Relaxed point defects in Mo3TiZn4O12 (Cm)

Each is one defect in a periodic cell, named by the atoms that it adds and removes. Nearby atoms may have rearranged, and its site needn't be the most stable one. Unless it was free, the lattice is the bulk crystal's, which may come from another functional.

One Ti vacancy (Mo18O72Ti5Zn24, net moment 2 μB), relaxed in r2SCAN:
119
Lattice="-5.0547 -8.7483 -0.0207 -5.0547 8.7483 -0.0207 13.3969 0 -14.8186" pbc="T T T"
O 9.181 -4.357 -14.822
O 6.673 -2.903 -14.807
O 4.119 -1.442 -14.845
O 9.185 -1.449 -14.783
O 4.134 1.474 -14.818
O 6.672 2.914 -14.829
O 9.194 4.37 -14.826
O 6.648 -5.804 -14.698
O 6.652 0.032 -14.673
O 6.664 5.822 -14.731
O 9.179 1.448 -14.632
Mo 7.601 -7.481 -13.689
Mo 7.635 -4.168 -13.672
Mo 9.814 -2.91 -13.673
Mo 7.615 -1.646 -13.664
Mo 4.729 -0.006 -13.696
Mo 7.612 4.2 -13.7
Mo 7.584 7.498 -13.708
Mo 7.529 1.644 -13.64
Mo 9.852 2.987 -13.636
O 5.847 -4.468 -12.555
O 3.163 -2.925 -12.593
O 5.897 4.477 -12.569
O 5.884 7.18 -12.555
O 5.89 -7.163 -12.541
O 5.862 -1.33 -12.539
O 8.2 -0.002 -12.511
O 5.878 1.38 -12.547
O 3.157 2.935 -12.549
O 8.354 -2.91 -12.265
O 3.256 -0.004 -12.31
O 8.371 2.872 -12.277
Zn 4.951 -2.881 -11.771
Zn 10.029 0.007 -11.771
Zn 4.953 2.947 -11.768
Zn 1.629 -2.926 -11.083
Zn 1.662 2.881 -11.057
Zn 6.697 -0.05 -11.027
O 2.513 -4.416 -9.963
O 2.51 -1.477 -9.962
O 2.508 1.397 -9.963
O 2.515 4.369 -9.958
O 5.01 -5.86 -9.949
O 7.564 -1.515 -9.915
O -0.035 -0.035 -9.854
O 4.995 -0.035 -9.945
O 7.567 1.451 -9.943
O 5 5.797 -9.933
O 5.027 -2.946 -9.828
O 5.026 2.889 -9.827
Mo 1.871 -5.854 -8.806
Mo 4.078 -4.583 -8.791
Mo -0.98 -1.677 -8.797
Mo 4.067 -1.31 -8.789
Mo 1.866 -0.036 -8.809
Mo 4.066 1.247 -8.783
Mo -0.98 1.61 -8.82
Mo 4.075 4.516 -8.772
Mo 1.869 5.787 -8.788
O 0.749 -4.508 -7.681
O 3.433 -2.952 -7.69
O 5.8 -1.59 -7.679
O 0.761 -1.402 -7.701
O -1.609 -0.025 -7.722
O 0.757 1.33 -7.694
O 5.821 1.509 -7.712
O 3.413 2.885 -7.731
O 0.758 4.429 -7.697
O -1.722 -2.962 -7.368
O 3.316 -0.042 -7.375
O -1.711 2.883 -7.405
Zn 1.654 -2.947 -6.753
Zn -3.405 -0.028 -6.809
Zn 1.682 2.872 -6.739
Zn 0.027 -0.017 -6.202
Zn 0.029 5.856 -6.178
Zn 0.117 -5.97 -6.141
Zn -1.516 2.954 -5.383
Zn -1.607 -2.97 -5.315
Zn 3.396 0.035 -5.303
O -0.887 -7.089 -5.052
O -3.349 3.147 -5.056
O -0.652 -1.399 -4.956
O -3.422 -0.091 -4.952
O -3.428 -2.911 -4.859
O -0.741 1.338 -4.903
O -0.667 4.534 -4.887
O -0.695 7.227 -4.91
O 1.635 -2.859 -4.84
O 1.558 0.018 -4.787
O 1.535 2.901 -4.847
O -0.64 -4.488 -4.731
Zn -1.765 -0.035 -3.91
Ti -4.017 4.335 -3.893
Zn -1.693 -5.916 -3.794
Ti -4.168 -4.196 -3.664
Ti -4.28 -1.193 -3.705
Ti 0.825 1.481 -3.673
Zn -1.636 5.937 -3.671
Ti 0.757 -1.411 -3.564
O -4.892 -2.862 -2.704
O 0.006 0.049 -2.715
O -2.584 -4.48 -2.577
O 0.085 -2.922 -2.613
O -2.615 -1.216 -2.554
O -4.294 2.533 -2.591
O 0.076 2.953 -2.614
O -2.632 4.57 -2.555
O -2.681 -7.181 -2.548
O -5.031 -0.113 -2.479
O -2.698 7.271 -2.549
O -3.185 1.891 -2.273
Zn -1.751 -2.84 -1.941
Zn -6.808 0.044 -1.876
Zn -1.623 3.151 -1.825
Zn -3.341 -5.799 -1.209
Zn -3.475 0.003 -1.202
Zn -3.364 5.875 -1.205
O -1.69 0.038 -0.012
